Relaxed surfaces of AgCu2PSe4 (I-42m)

Miller indices refer to the conventional cell with roughly a = 5.7 Å, c = 10.3 Å. A slab's termination, or an adsorbate's site, needn't be the most stable one. Unless it was free, the lattice is the bulk crystal's, which may come from another functional.

A (102) slab (5 Ag, 10 Cu, 5 P and 20 Se atoms), relaxed in r2SCAN:
40
Lattice="5.79 0 0 0 15.552 0 0 0 22.4401" pbc="T T F"
Se 1.04 5.986 6.854
Se 1.738 2.393 7.266
P 5.646 7.83 7.35
Se 1.6 13.388 7.445
Se 1.351 9.499 7.478
Ag 0.578 0.226 7.915
Cu 0.329 4.104 7.99
Cu 0.341 11.5 8.104
Ag 2.734 5.493 8.846
Se 4.078 11.443 9.159
Cu 2.622 1.62 9.279
Se 4.437 7.572 9.264
Cu 2.874 9.348 9.318
P 2.845 13.371 9.262
Se 4.119 15.262 9.345
Se 4.398 3.377 9.407
Cu 5.71 15.187 11.127
P 5.743 3.465 11.22
Se 1.281 5.33 11.157
Ag 5.767 11.241 11.22
Se 1.547 13.385 11.153
Se 1.281 1.6 11.283
Cu 5.71 7.295 11.314
Se 1.547 9.097 11.287
Se 4.398 3.552 13.033
Se 4.119 7.219 13.095
Cu 2.874 13.133 13.122
Cu 2.622 5.309 13.161
P 2.845 9.111 13.178
Se 4.437 14.91 13.176
Se 4.078 11.039 13.281
Ag 2.734 1.436 13.594
Cu 0.341 10.982 14.336
Cu 0.329 2.826 14.45
Ag 0.578 6.703 14.526
Se 1.6 9.094 14.996
Se 1.351 12.983 14.962
P 5.646 14.652 15.09
Se 1.738 4.536 15.174
Se 1.04 0.944 15.586

A (102) slab (5 Ag, 10 Cu, 5 P and 20 Se atoms), relaxed in r2SCAN:
40
Lattice="5.79 0 0 0 15.552 0 0 0 22.4401" pbc="T T F"
Se 1.081 5.991 6.899
Se 1.693 2.359 7.225
P 5.639 7.827 7.348
Se 1.61 13.372 7.435
Se 1.356 9.494 7.467
Ag 0.565 0.195 7.904
Cu 0.323 4.092 7.978
Cu 0.343 11.491 8.102
Ag 2.749 5.551 8.905
Cu 2.612 1.646 9.24
Se 4.084 11.439 9.165
Se 4.46 7.599 9.292
Cu 2.862 9.347 9.315
P 2.852 13.369 9.254
Se 4.109 15.277 9.33
Se 4.385 3.399 9.404
Se 1.552 13.39 11.142
Cu 5.715 15.189 11.099
P 5.728 3.465 11.22
Se 1.276 5.32 11.188
Ag 5.783 11.241 11.22
Se 1.276 1.61 11.252
Cu 5.715 7.293 11.341
Se 1.552 9.092 11.298
Se 4.385 3.53 13.036
Se 4.109 7.205 13.11
Cu 2.862 13.134 13.125
Se 4.46 14.883 13.148
Cu 2.612 5.284 13.2
P 2.852 9.112 13.186
Se 4.084 11.043 13.275
Ag 2.749 1.379 13.535
Cu 0.343 10.991 14.338
Cu 0.323 2.838 14.462
Ag 0.565 6.735 14.536
Se 1.61 9.11 15.005
Se 1.356 12.988 14.973
P 5.639 14.654 15.092
Se 1.693 4.57 15.215
Se 1.081 0.938 15.541

A (102) slab with H added as an adsorbate (10 Ag, 20 Cu, 1 H, 10 P and 40 Se atoms), relaxed in r2SCAN with the first 46 atoms held:
81
Lattice="11.5799 0 0 0 15.552 0 0 0 22.4401" pbc="T T F"
Se 1.081 5.991 5.649
Se 6.87 5.991 5.649
Se 1.693 2.359 5.975
Se 7.483 2.359 5.975
P 5.639 7.827 6.098
P 11.429 7.827 6.098
Se 1.356 9.494 6.217
Se 7.146 9.494 6.217
Se 1.61 13.372 6.185
Se 7.4 13.372 6.185
Ag 0.565 0.195 6.654
Ag 6.355 0.195 6.654
Cu 0.323 4.092 6.728
Cu 6.113 4.092 6.728
Cu 0.343 11.491 6.852
Cu 6.133 11.491 6.852
Ag 2.749 5.551 7.655
Ag 8.539 5.551 7.655
Se 4.084 11.439 7.915
Se 9.874 11.439 7.915
Cu 2.612 1.646 7.99
Cu 8.402 1.646 7.99
Se 4.46 7.599 8.042
Se 10.25 7.599 8.042
P 2.852 13.369 8.004
P 8.642 13.369 8.004
Cu 2.862 9.347 8.065
Cu 8.651 9.347 8.065
Se 4.109 15.277 8.08
Se 9.899 15.277 8.08
Se 4.385 3.399 8.154
Se 10.175 3.399 8.154
Cu 5.715 15.189 9.849
Cu 11.505 15.189 9.849
Se 1.552 13.39 9.892
Se 7.342 13.39 9.892
Se 1.276 1.61 10.002
Se 7.066 1.61 10.002
P 5.728 3.465 9.97
P 11.518 3.465 9.97
Se 1.552 9.092 10.048
Se 7.342 9.092 10.048
Ag 5.783 11.241 9.97
Ag 11.572 11.241 9.97
Cu 5.715 7.293 10.091
Cu 11.505 7.293 10.091
Se 1.275 5.314 9.945
Se 7.075 5.313 9.965
Se 4.4 3.499 11.801
Se 10.173 3.536 11.793
Se 4.104 7.196 11.855
Se 9.87 7.203 11.857
P 2.853 9.112 11.936
P 8.642 9.127 11.934
Cu 2.793 13.094 11.912
Cu 8.567 13.149 11.936
Se 10.291 14.808 11.883
Se 4.385 14.898 11.857
Cu 2.621 5.253 11.959
Cu 8.342 5.25 12.017
Se 4.084 11.048 12.01
Se 9.855 11.071 12.011
Ag 8.647 1.305 12.215
Ag 2.667 1.408 12.31
Cu 0.326 11.006 13.077
Cu 6.128 11.047 13.114
Cu 0.305 2.844 13.239
Ag 0.548 6.751 13.246
Cu 6.232 3.304 13.272
Ag 6.288 6.733 13.321
P 5.753 14.862 13.645
Se 1.603 9.123 13.746
Se 7.383 9.151 13.749
Se 1.344 12.98 13.794
Se 7.094 13.068 13.818
P 11.401 14.644 13.868
Se 1.664 4.594 13.973
Se 6.867 1.173 14.165
Se 7.682 4.799 14.213
Se 1.044 0.941 14.331
H 4.83 14.685 14.695

A (102) slab with H added as an adsorbate (10 Ag, 20 Cu, 1 H, 10 P and 40 Se atoms), relaxed in r2SCAN with the first 46 atoms held:
81
Lattice="11.5799 0 0 0 15.552 0 0 0 22.4401" pbc="T T F"
Se 1.081 5.991 5.649
Se 6.87 5.991 5.649
Se 1.693 2.359 5.975
Se 7.483 2.359 5.975
P 5.639 7.827 6.098
P 11.429 7.827 6.098
Se 1.356 9.494 6.217
Se 7.146 9.494 6.217
Se 1.61 13.372 6.185
Se 7.4 13.372 6.185
Ag 0.565 0.195 6.654
Ag 6.355 0.195 6.654
Cu 0.323 4.092 6.728
Cu 6.113 4.092 6.728
Cu 0.343 11.491 6.852
Cu 6.133 11.491 6.852
Ag 2.749 5.551 7.655
Ag 8.539 5.551 7.655
Se 4.084 11.439 7.915
Se 9.874 11.439 7.915
Cu 2.612 1.646 7.99
Cu 8.402 1.646 7.99
Se 4.46 7.599 8.042
Se 10.25 7.599 8.042
P 2.852 13.369 8.004
P 8.642 13.369 8.004
Cu 2.862 9.347 8.065
Cu 8.651 9.347 8.065
Se 4.109 15.277 8.08
Se 9.899 15.277 8.08
Se 4.385 3.399 8.154
Se 10.175 3.399 8.154
Cu 5.715 15.189 9.849
Cu 11.505 15.189 9.849
Se 1.552 13.39 9.892
Se 7.342 13.39 9.892
Se 1.276 1.61 10.002
Se 7.066 1.61 10.002
P 5.728 3.465 9.97
P 11.518 3.465 9.97
Se 1.552 9.092 10.048
Se 7.342 9.092 10.048
Ag 5.783 11.241 9.97
Ag 11.572 11.241 9.97
Cu 5.715 7.293 10.091
Cu 11.505 7.293 10.091
Se 1.276 5.316 9.935
Se 7.064 5.305 9.963
Se 4.392 3.444 11.792
Se 10.221 3.503 11.813
Cu 2.747 5.26 11.839
Se 9.806 7.165 11.787
Se 4.146 7.216 11.884
P 2.89 9.134 11.928
P 8.628 9.121 11.927
Cu 8.65 13.137 11.883
Cu 2.826 13.152 11.899
Se 4.478 14.856 11.892
Se 10.275 14.861 11.902
Cu 8.348 5.186 12.001
Se 9.884 11.042 12.028
Se 4.1 11.073 12.003
Ag 2.704 1.255 12.263
Ag 8.577 1.341 12.265
Cu 0.339 10.993 13.108
Cu 6.139 11.025 13.095
Cu 6.189 2.919 13.221
Ag 0.37 7.099 13.21
Cu 0.327 2.733 13.287
Ag 6.368 6.738 13.332
Se 7.164 13.014 13.747
Se 1.4 4.794 13.774
Se 7.396 9.131 13.753
Se 1.72 9.197 13.805
Se 1.35 12.981 13.759
P 5.651 14.683 13.847
P 11.395 14.632 13.893
Se 7.514 4.616 14.092
Se 1.128 0.874 14.329
Se 6.901 0.967 14.26
H 2.379 4.844 14.872

A (102) slab with Cl added as an adsorbate (10 Ag, 1 Cl, 20 Cu, 10 P and 40 Se atoms), relaxed in r2SCAN with the first 46 atoms held:
81
Lattice="11.5799 0 0 0 15.552 0 0 0 22.4401" pbc="T T F"
Se 1.081 5.991 5.649
Se 6.87 5.991 5.649
Se 1.693 2.359 5.975
Se 7.483 2.359 5.975
P 5.639 7.827 6.098
P 11.429 7.827 6.098
Se 1.356 9.494 6.217
Se 7.146 9.494 6.217
Se 1.61 13.372 6.185
Se 7.4 13.372 6.185
Ag 0.565 0.195 6.654
Ag 6.355 0.195 6.654
Cu 0.323 4.092 6.728
Cu 6.113 4.092 6.728
Cu 0.343 11.491 6.852
Cu 6.133 11.491 6.852
Ag 2.749 5.551 7.655
Ag 8.539 5.551 7.655
Se 4.084 11.439 7.915
Se 9.874 11.439 7.915
Cu 2.612 1.646 7.99
Cu 8.402 1.646 7.99
Se 4.46 7.599 8.042
Se 10.25 7.599 8.042
P 2.852 13.369 8.004
P 8.642 13.369 8.004
Cu 2.862 9.347 8.065
Cu 8.651 9.347 8.065
Se 4.109 15.277 8.08
Se 9.899 15.277 8.08
Se 4.385 3.399 8.154
Se 10.175 3.399 8.154
Cu 5.715 15.189 9.849
Cu 11.505 15.189 9.849
Se 1.552 13.39 9.892
Se 7.342 13.39 9.892
Se 1.276 1.61 10.002
Se 7.066 1.61 10.002
P 5.728 3.465 9.97
P 11.518 3.465 9.97
Se 1.552 9.092 10.048
Se 7.342 9.092 10.048
Ag 5.783 11.241 9.97
Ag 11.572 11.241 9.97
Cu 5.715 7.293 10.091
Cu 11.505 7.293 10.091
Se 1.276 5.315 9.943
Se 7.072 5.315 9.961
Se 4.395 3.492 11.798
Se 10.169 3.551 11.793
Se 4.109 7.195 11.859
Se 9.868 7.204 11.857
P 2.855 9.112 11.936
P 8.635 9.121 11.936
Cu 2.804 13.108 11.911
Cu 8.571 13.129 11.925
Se 10.282 14.802 11.871
Se 4.41 14.896 11.886
Cu 2.626 5.255 11.955
Cu 8.336 5.26 12.013
Se 4.084 11.05 12.015
Se 9.853 11.059 12.007
Ag 8.669 1.321 12.19
Ag 2.665 1.393 12.319
Cu 0.318 10.997 13.078
Cu 6.128 11.049 13.122
Cu 0.29 2.839 13.239
Ag 0.559 6.744 13.241
Cu 6.223 3.276 13.269
Ag 6.301 6.722 13.328
Se 1.6 9.119 13.745
P 5.768 14.849 13.694
Se 7.376 9.144 13.751
Se 1.331 12.974 13.779
Se 7.122 13.055 13.816
P 11.392 14.635 13.85
Se 1.668 4.579 13.965
Se 6.902 1.161 14.15
Se 7.682 4.772 14.201
Se 1.019 0.937 14.327
Cl 4.473 14.603 15.248

A (102) slab (10 Ag, 20 Cu, 10 P and 40 Se atoms), relaxed in r2SCAN with the first 46 atoms held:
80
Lattice="11.5799 0 0 0 15.552 0 0 0 22.4401" pbc="T T F"
Se 1.081 5.991 5.649
Se 6.87 5.991 5.649
Se 1.693 2.359 5.975
Se 7.483 2.359 5.975
P 5.639 7.827 6.098
P 11.429 7.827 6.098
Se 1.356 9.494 6.217
Se 7.146 9.494 6.217
Se 1.61 13.372 6.185
Se 7.4 13.372 6.185
Ag 0.565 0.195 6.654
Ag 6.355 0.195 6.654
Cu 0.323 4.092 6.728
Cu 6.113 4.092 6.728
Cu 0.343 11.491 6.852
Cu 6.133 11.491 6.852
Ag 2.749 5.551 7.655
Ag 8.539 5.551 7.655
Se 4.084 11.439 7.915
Se 9.874 11.439 7.915
Cu 2.612 1.646 7.99
Cu 8.402 1.646 7.99
Se 4.46 7.599 8.042
Se 10.25 7.599 8.042
P 2.852 13.369 8.004
P 8.642 13.369 8.004
Cu 2.862 9.347 8.065
Cu 8.651 9.347 8.065
Se 4.109 15.277 8.08
Se 9.899 15.277 8.08
Se 4.385 3.399 8.154
Se 10.175 3.399 8.154
Cu 5.715 15.189 9.849
Cu 11.505 15.189 9.849
Se 1.552 13.39 9.892
Se 7.342 13.39 9.892
Se 1.276 1.61 10.002
Se 7.066 1.61 10.002
P 5.728 3.465 9.97
P 11.518 3.465 9.97
Se 1.552 9.092 10.048
Se 7.342 9.092 10.048
Ag 5.783 11.241 9.97
Ag 11.572 11.241 9.97
Cu 5.715 7.293 10.091
Cu 11.505 7.293 10.091
Se 1.278 5.318 9.945
Se 7.067 5.317 9.947
Se 4.381 3.518 11.785
Se 10.178 3.518 11.789
Se 4.107 7.2 11.862
Se 9.891 7.197 11.858
P 2.852 9.11 11.937
P 8.641 9.11 11.936
Cu 2.849 13.128 11.885
Cu 8.639 13.131 11.885
Se 4.466 14.865 11.893
Se 10.253 14.87 11.894
Cu 2.608 5.275 11.965
Cu 8.397 5.266 11.968
Se 4.085 11.042 12.023
Se 9.874 11.043 12.022
Ag 2.76 1.35 12.272
Ag 8.546 1.358 12.277
Cu 0.34 11 13.095
Cu 6.132 11.002 13.096
Cu 6.107 2.848 13.218
Cu 0.336 2.862 13.221
Ag 0.542 6.748 13.288
Ag 6.342 6.743 13.301
Se 1.353 12.996 13.738
Se 7.146 12.996 13.74
Se 1.609 9.117 13.756
Se 7.398 9.116 13.756
P 5.633 14.664 13.848
P 11.424 14.666 13.846
Se 1.685 4.601 13.989
Se 7.468 4.582 13.985
Se 1.097 0.945 14.276
Se 6.884 0.944 14.283
